Relaxed structures from a DFT study of atomic O adsorbed on Ru(0001) precovered with 2.9 C2H5 per nm²

They can include metastable forms and reference structures, such as a clean host or a free molecule. Learned potentials proposed many of the starting structures, and made any amorphous part.

A slab (C6H15ORu64), relaxed in rev-vdW-DF2 with the first 32 atoms held:
86
Lattice="10.8425 0 0 -5.4212 9.3898 0 0 0 22.5" pbc="T T F"
Ru 0 1.565 6
Ru 2.711 1.565 6
Ru 5.421 1.565 6
Ru 8.132 1.565 6
Ru -1.355 3.912 6
Ru 1.355 3.912 6
Ru 4.066 3.912 6
Ru 6.777 3.912 6
Ru -2.711 6.26 6
Ru 0 6.26 6
Ru 2.711 6.26 6
Ru 5.421 6.26 6
Ru -4.066 8.607 6
Ru -1.355 8.607 6
Ru 1.355 8.607 6
Ru 4.066 8.607 6
Ru 1.355 0.783 8.138
Ru 4.066 0.783 8.138
Ru 6.777 0.783 8.138
Ru 9.487 0.783 8.138
Ru 0 3.13 8.138
Ru 2.711 3.13 8.138
Ru 5.421 3.13 8.138
Ru 8.132 3.13 8.138
Ru -1.355 5.477 8.138
Ru 1.355 5.477 8.138
Ru 4.066 5.477 8.138
Ru 6.777 5.477 8.138
Ru -2.711 7.825 8.138
Ru 0 7.825 8.138
Ru 2.711 7.825 8.138
Ru 5.421 7.825 8.138
Ru 4.069 8.608 10.227
Ru -0.003 1.557 10.264
Ru 2.718 1.554 10.277
Ru 5.396 1.563 10.252
Ru 8.154 1.555 10.28
Ru -1.337 3.901 10.266
Ru 1.342 3.904 10.261
Ru 4.082 3.91 10.264
Ru 6.776 3.919 10.282
Ru -2.703 6.259 10.284
Ru -0.001 6.263 10.278
Ru 2.728 6.274 10.274
Ru 5.44 6.264 10.259
Ru -4.066 8.599 10.29
Ru -1.35 8.604 10.259
Ru 1.357 8.587 10.277
Ru 1.387 0.799 12.323
Ru 6.748 0.775 12.312
Ru 2.691 3.144 12.313
Ru 8.135 3.107 12.321
Ru 1.395 5.534 12.322
Ru 6.748 5.524 12.328
Ru -2.731 7.847 12.337
Ru 0.022 7.823 12.321
Ru 4.088 0.805 12.406
Ru 9.504 0.853 12.376
Ru -0.071 3.148 12.399
Ru 5.42 3.099 12.352
Ru 4.024 5.407 12.353
Ru -1.356 5.457 12.361
Ru 2.663 7.82 12.37
Ru 5.489 7.779 12.395
O 4.084 8.617 13.548
C 2.867 4.814 14.102
C 4.857 1.685 14.245
H 1.83 5.288 14.248
H 5.161 2.801 14.275
H 2.646 3.705 14.286
C -0.779 4.039 14.257
H -1.062 5.163 14.281
H 6.907 0.757 14.394
H 7.994 3.209 14.431
H 3.929 1.712 14.842
H 0.147 4.059 14.859
C 5.951 0.909 14.976
C -1.882 3.294 15.004
H 9.27 2.27 15.26
H 4.674 4.849 15.344
C 3.677 5.309 15.317
H 3.817 6.399 15.267
H 0.185 9.293 15.251
H 6.295 1.438 15.885
H -2.184 3.826 15.927
H 3.157 5.069 16.261

A slab (C6H15ORu64), relaxed in rev-vdW-DF2 with the first 32 atoms held:
86
Lattice="10.8425 0 0 -5.4212 9.3898 0 0 0 22.5" pbc="T T F"
Ru 0 1.565 6
Ru 2.711 1.565 6
Ru 5.421 1.565 6
Ru 8.132 1.565 6
Ru -1.355 3.912 6
Ru 1.355 3.912 6
Ru 4.066 3.912 6
Ru 6.777 3.912 6
Ru -2.711 6.26 6
Ru 0 6.26 6
Ru 2.711 6.26 6
Ru 5.421 6.26 6
Ru -4.066 8.607 6
Ru -1.355 8.607 6
Ru 1.355 8.607 6
Ru 4.066 8.607 6
Ru 1.355 0.783 8.138
Ru 4.066 0.783 8.138
Ru 6.777 0.783 8.138
Ru 9.487 0.783 8.138
Ru 0 3.13 8.138
Ru 2.711 3.13 8.138
Ru 5.421 3.13 8.138
Ru 8.132 3.13 8.138
Ru -1.355 5.477 8.138
Ru 1.355 5.477 8.138
Ru 4.066 5.477 8.138
Ru 6.777 5.477 8.138
Ru -2.711 7.825 8.138
Ru 0 7.825 8.138
Ru 2.711 7.825 8.138
Ru 5.421 7.825 8.138
Ru 5.421 1.564 10.239
Ru -0.003 6.263 10.23
Ru 4.067 8.597 10.243
Ru -0.003 1.561 10.28
Ru 2.727 1.56 10.272
Ru 8.145 1.565 10.276
Ru -1.345 3.925 10.266
Ru 1.359 3.912 10.287
Ru 4.064 3.902 10.274
Ru 6.79 3.913 10.274
Ru -2.7 6.233 10.288
Ru 5.432 6.249 10.274
Ru 2.702 6.255 10.272
Ru -4.082 8.603 10.258
Ru -1.332 8.608 10.279
Ru 1.343 8.596 10.279
Ru 1.389 0.82 12.337
Ru 6.744 0.775 12.332
Ru 9.492 0.767 12.346
Ru -0.008 3.093 12.321
Ru 5.427 3.146 12.339
Ru 2.678 3.175 12.331
Ru 4.033 5.452 12.321
Ru 6.805 5.48 12.333
Ru -2.731 7.834 12.321
Ru 5.39 7.782 12.348
Ru 4.014 0.707 12.374
Ru 8.07 3.116 12.384
Ru -1.444 5.422 12.398
Ru 1.43 5.431 12.39
Ru 0.012 7.86 12.383
Ru 2.774 7.856 12.363
O 0.009 6.228 13.539
C 2.825 0.076 14.082
C 6.874 2.417 14.074
C 3.954 8.52 14.074
H 9.554 0.264 14.242
H 1.767 0.526 14.241
H 6.682 1.281 14.221
H 5.807 2.846 14.234
H 5.022 8.092 14.239
H -2.796 8.338 14.238
C 3.605 0.507 15.34
C 7.633 2.839 15.347
H 3.08 6.968 15.336
C 3.178 8.063 15.325
H 2.164 8.487 15.33
H 4.598 0.036 15.356
H 3.738 1.598 15.355
H 8.645 2.408 15.358
H 7.738 3.932 15.386
H 3.07 0.21 16.259
H 7.101 2.506 16.256
H 3.693 8.377 16.251

A slab (C6H15ORu64), relaxed in rev-vdW-DF2 with the first 32 atoms held:
86
Lattice="10.8425 0 0 -5.4212 9.3898 0 0 0 22.5" pbc="T T F"
Ru 0 1.565 6
Ru 2.711 1.565 6
Ru 5.421 1.565 6
Ru 8.132 1.565 6
Ru -1.355 3.912 6
Ru 1.355 3.912 6
Ru 4.066 3.912 6
Ru 6.777 3.912 6
Ru -2.711 6.26 6
Ru 0 6.26 6
Ru 2.711 6.26 6
Ru 5.421 6.26 6
Ru -4.066 8.607 6
Ru -1.355 8.607 6
Ru 1.355 8.607 6
Ru 4.066 8.607 6
Ru 1.355 0.783 8.138
Ru 4.066 0.783 8.138
Ru 6.777 0.783 8.138
Ru 9.487 0.783 8.138
Ru 0 3.13 8.138
Ru 2.711 3.13 8.138
Ru 5.421 3.13 8.138
Ru 8.132 3.13 8.138
Ru -1.355 5.477 8.138
Ru 1.355 5.477 8.138
Ru 4.066 5.477 8.138
Ru 6.777 5.477 8.138
Ru -2.711 7.825 8.138
Ru 0 7.825 8.138
Ru 2.711 7.825 8.138
Ru 5.421 7.825 8.138
Ru -0.003 6.257 10.243
Ru 4.082 8.612 10.225
Ru 8.141 1.542 10.296
Ru -0.009 1.567 10.252
Ru 2.716 1.561 10.266
Ru 5.43 1.57 10.275
Ru -1.35 3.924 10.27
Ru 1.356 3.909 10.274
Ru 4.076 3.894 10.264
Ru 6.773 3.906 10.27
Ru -2.688 6.252 10.28
Ru 2.717 6.27 10.28
Ru 5.421 6.258 10.278
Ru -4.066 8.605 10.279
Ru -1.351 8.596 10.272
Ru 1.381 8.59 10.289
Ru 4.088 0.807 12.318
Ru 6.746 0.816 12.331
Ru 0.031 3.074 12.317
Ru 2.707 3.148 12.316
Ru 5.41 3.142 12.322
Ru 1.355 5.433 12.308
Ru 4.044 5.407 12.322
Ru 6.731 5.507 12.323
Ru 0.021 7.807 12.34
Ru 1.435 0.778 12.382
Ru 9.508 0.837 12.379
Ru 8.166 3.125 12.354
Ru -1.392 5.402 12.395
Ru -2.764 7.843 12.353
Ru 5.43 7.778 12.362
Ru 2.604 7.788 12.477
O 4.115 8.621 13.567
C -2.082 4.486 14.248
H 0.202 7.631 14.217
C -3.285 9.287 14.235
H 8.397 3.382 14.258
C 1.365 7.778 14.267
H -2.974 8.171 14.265
H 4.162 0.816 14.471
H 6.766 0.57 14.632
H 6.796 5.486 14.574
H -1.122 4.367 14.781
H 1.645 6.851 14.797
H -4.244 9.243 14.783
C 3.196 0.66 15.024
C 7.756 5.259 15.101
C 1.598 9.002 15.148
H 2.84 1.664 15.294
H -2.669 6.225 15.421
H 2.654 9.073 15.441
H 3.496 0.123 15.944
H 7.46 4.688 16
H 0.973 8.976 16.058

A slab (C6H15ORu64), relaxed in rev-vdW-DF2 with the first 32 atoms held:
86
Lattice="10.8425 0 0 -5.4212 9.3898 0 0 0 22.5" pbc="T T F"
Ru 0 1.565 6
Ru 2.711 1.565 6
Ru 5.421 1.565 6
Ru 8.132 1.565 6
Ru -1.355 3.912 6
Ru 1.355 3.912 6
Ru 4.066 3.912 6
Ru 6.777 3.912 6
Ru -2.711 6.26 6
Ru 0 6.26 6
Ru 2.711 6.26 6
Ru 5.421 6.26 6
Ru -4.066 8.607 6
Ru -1.355 8.607 6
Ru 1.355 8.607 6
Ru 4.066 8.607 6
Ru 1.355 0.783 8.138
Ru 4.066 0.783 8.138
Ru 6.777 0.783 8.138
Ru 9.487 0.783 8.138
Ru 0 3.13 8.138
Ru 2.711 3.13 8.138
Ru 5.421 3.13 8.138
Ru 8.132 3.13 8.138
Ru -1.355 5.477 8.138
Ru 1.355 5.477 8.138
Ru 4.066 5.477 8.138
Ru 6.777 5.477 8.138
Ru -2.711 7.825 8.138
Ru 0 7.825 8.138
Ru 2.711 7.825 8.138
Ru 5.421 7.825 8.138
Ru 5.415 1.565 10.236
Ru 1.358 3.914 10.246
Ru 4.073 8.609 10.237
Ru -0.019 1.564 10.29
Ru 2.74 1.568 10.272
Ru 8.156 1.556 10.281
Ru -1.351 3.913 10.257
Ru 4.063 3.898 10.28
Ru 6.789 3.913 10.274
Ru -2.711 6.242 10.274
Ru 0.002 6.258 10.266
Ru 2.709 6.269 10.275
Ru 5.431 6.261 10.278
Ru -4.083 8.597 10.27
Ru -1.341 8.61 10.269
Ru 1.354 8.589 10.286
Ru 1.392 0.791 12.32
Ru 6.732 0.788 12.326
Ru 2.69 3.168 12.347
Ru 5.437 3.151 12.337
Ru 4.085 5.449 12.309
Ru -1.381 5.477 12.315
Ru 6.756 5.512 12.332
Ru -2.72 7.82 12.341
Ru 0.031 7.782 12.33
Ru 4.005 0.711 12.364
Ru 9.489 0.839 12.394
Ru -0.039 3.128 12.354
Ru 8.077 3.066 12.383
Ru 1.353 5.475 12.401
Ru 2.61 7.766 12.393
Ru 5.462 7.757 12.383
O 4.048 8.585 13.527
C 2.838 0.069 14.084
C 6.861 2.408 14.07
C 1.323 4.061 14.061
H 1.775 0.504 14.236
H 6.668 1.272 14.221
H 5.795 2.842 14.231
H 0.421 3.347 14.229
H 2.224 3.335 14.214
H -2.776 8.333 14.258
C 3.625 0.514 15.332
H 3.79 1.601 15.325
C 7.627 2.83 15.339
C 1.343 4.922 15.341
H 4.608 0.021 15.358
H 8.617 2.353 15.365
H 7.771 3.919 15.357
H 0.459 5.574 15.378
H 2.236 5.562 15.364
H 7.075 2.535 16.249
H 1.346 4.284 16.243
H 3.083 0.252 16.257

A slab (C6H15ORu64), relaxed in rev-vdW-DF2 with the first 32 atoms held:
86
Lattice="10.8425 0 0 -5.4212 9.3898 0 0 0 22.5" pbc="T T F"
Ru 0 1.565 6
Ru 2.711 1.565 6
Ru 5.421 1.565 6
Ru 8.132 1.565 6
Ru -1.355 3.912 6
Ru 1.355 3.912 6
Ru 4.066 3.912 6
Ru 6.777 3.912 6
Ru -2.711 6.26 6
Ru 0 6.26 6
Ru 2.711 6.26 6
Ru 5.421 6.26 6
Ru -4.066 8.607 6
Ru -1.355 8.607 6
Ru 1.355 8.607 6
Ru 4.066 8.607 6
Ru 1.355 0.783 8.138
Ru 4.066 0.783 8.138
Ru 6.777 0.783 8.138
Ru 9.487 0.783 8.138
Ru 0 3.13 8.138
Ru 2.711 3.13 8.138
Ru 5.421 3.13 8.138
Ru 8.132 3.13 8.138
Ru -1.355 5.477 8.138
Ru 1.355 5.477 8.138
Ru 4.066 5.477 8.138
Ru 6.777 5.477 8.138
Ru -2.711 7.825 8.138
Ru 0 7.825 8.138
Ru 2.711 7.825 8.138
Ru 5.421 7.825 8.138
Ru 4.072 8.609 10.242
Ru -0.009 1.563 10.291
Ru 2.729 1.561 10.267
Ru 5.414 1.566 10.261
Ru 8.15 1.556 10.292
Ru -1.348 3.91 10.255
Ru 1.362 3.919 10.265
Ru 4.072 3.902 10.251
Ru 6.782 3.919 10.268
Ru 0.012 6.244 10.284
Ru -2.72 6.259 10.274
Ru 2.703 6.266 10.273
Ru 5.426 6.262 10.27
Ru -4.066 8.595 10.271
Ru -1.346 8.613 10.281
Ru 1.367 8.595 10.271
Ru 1.385 0.82 12.316
Ru 6.748 0.821 12.31
Ru -0.001 3.101 12.323
Ru 2.699 3.145 12.316
Ru 5.436 3.138 12.32
Ru 8.139 3.083 12.316
Ru 4.067 5.412 12.31
Ru -1.37 5.471 12.332
Ru -2.741 7.837 12.316
Ru 0.028 7.823 12.338
Ru 4.055 0.796 12.389
Ru 9.492 0.888 12.416
Ru 1.384 5.518 12.408
Ru 6.775 5.49 12.396
Ru 2.674 7.808 12.367
Ru 5.485 7.799 12.375
O 4.081 8.613 13.535
H -1.606 5.659 14.387
H -0.054 7.523 14.448
C 3.991 0.87 14.543
C 7.025 5.493 14.538
C 1.275 5.737 14.554
H 3.884 1.929 14.837
H 1.881 0.4 14.916
H 4.987 0.543 14.887
H -2.216 4.041 14.91
H 6.288 4.783 14.948
H 0.6 4.933 14.886
H 2.277 5.505 14.95
H 6.747 6.499 14.891
H -2.481 8.359 14.858
C -2.414 5.123 14.979
C 0.807 7.097 15.048
H 1.611 7.849 15.038
C 2.892 0.031 15.179
H -2.184 5.444 16.015
H 0.389 7.059 16.073
H 2.958 0.032 16.285

A slab (C6H15Ru64), relaxed in rev-vdW-DF2 with the first 32 atoms held:
85
Lattice="10.8425 0 0 -5.4212 9.3898 0 0 0 22.5" pbc="T T F"
Ru 0 1.565 6
Ru 2.711 1.565 6
Ru 5.421 1.565 6
Ru 8.132 1.565 6
Ru -1.355 3.912 6
Ru 1.355 3.912 6
Ru 4.066 3.912 6
Ru 6.777 3.912 6
Ru -2.711 6.26 6
Ru 0 6.26 6
Ru 2.711 6.26 6
Ru 5.421 6.26 6
Ru -4.066 8.607 6
Ru -1.355 8.607 6
Ru 1.355 8.607 6
Ru 4.066 8.607 6
Ru 1.355 0.783 8.138
Ru 4.066 0.783 8.138
Ru 6.777 0.783 8.138
Ru 9.487 0.783 8.138
Ru 0 3.13 8.138
Ru 2.711 3.13 8.138
Ru 5.421 3.13 8.138
Ru 8.132 3.13 8.138
Ru -1.355 5.477 8.138
Ru 1.355 5.477 8.138
Ru 4.066 5.477 8.138
Ru 6.777 5.477 8.138
Ru -2.711 7.825 8.138
Ru 0 7.825 8.138
Ru 2.711 7.825 8.138
Ru 5.421 7.825 8.138
Ru 5.421 1.563 10.241
Ru 4.06 8.595 10.241
Ru -0.005 1.569 10.281
Ru 2.726 1.561 10.271
Ru 8.147 1.566 10.274
Ru -1.341 3.916 10.251
Ru 1.362 3.901 10.275
Ru 4.063 3.903 10.276
Ru 6.792 3.912 10.275
Ru -2.707 6.242 10.275
Ru 5.43 6.25 10.272
Ru -0.001 6.259 10.268
Ru 2.713 6.261 10.264
Ru -4.072 8.596 10.263
Ru -1.342 8.608 10.27
Ru 1.352 8.593 10.273
Ru 1.38 0.813 12.337
Ru 6.758 0.787 12.327
Ru 9.487 0.768 12.347
Ru 5.426 3.147 12.343
Ru -0.006 3.151 12.325
Ru 2.688 3.167 12.331
Ru 4.049 5.448 12.321
Ru -1.357 5.463 12.329
Ru 1.36 5.479 12.33
Ru 6.783 5.487 12.327
Ru -2.688 7.813 12.341
Ru 0.023 7.783 12.328
Ru 3.997 0.727 12.365
Ru 8.07 3.099 12.378
Ru 2.728 7.831 12.387
Ru 5.388 7.783 12.351
C 2.833 0.079 14.081
C 6.875 2.417 14.074
C 3.94 8.514 14.06
H 9.548 0.265 14.216
H 1.768 0.514 14.236
H 6.686 1.28 14.219
H 5.808 2.842 14.239
H 5.017 8.087 14.216
H -2.771 8.34 14.248
C 3.606 0.532 15.336
H 3.729 1.625 15.34
H 8.654 2.415 15.347
C 7.641 2.84 15.342
H 4.604 0.071 15.358
H 7.74 3.934 15.382
H 3.109 6.994 15.387
C 3.213 8.087 15.351
H 2.204 8.52 15.388
H 3.768 8.416 16.248
H 3.072 0.241 16.258
H 7.115 2.503 16.254
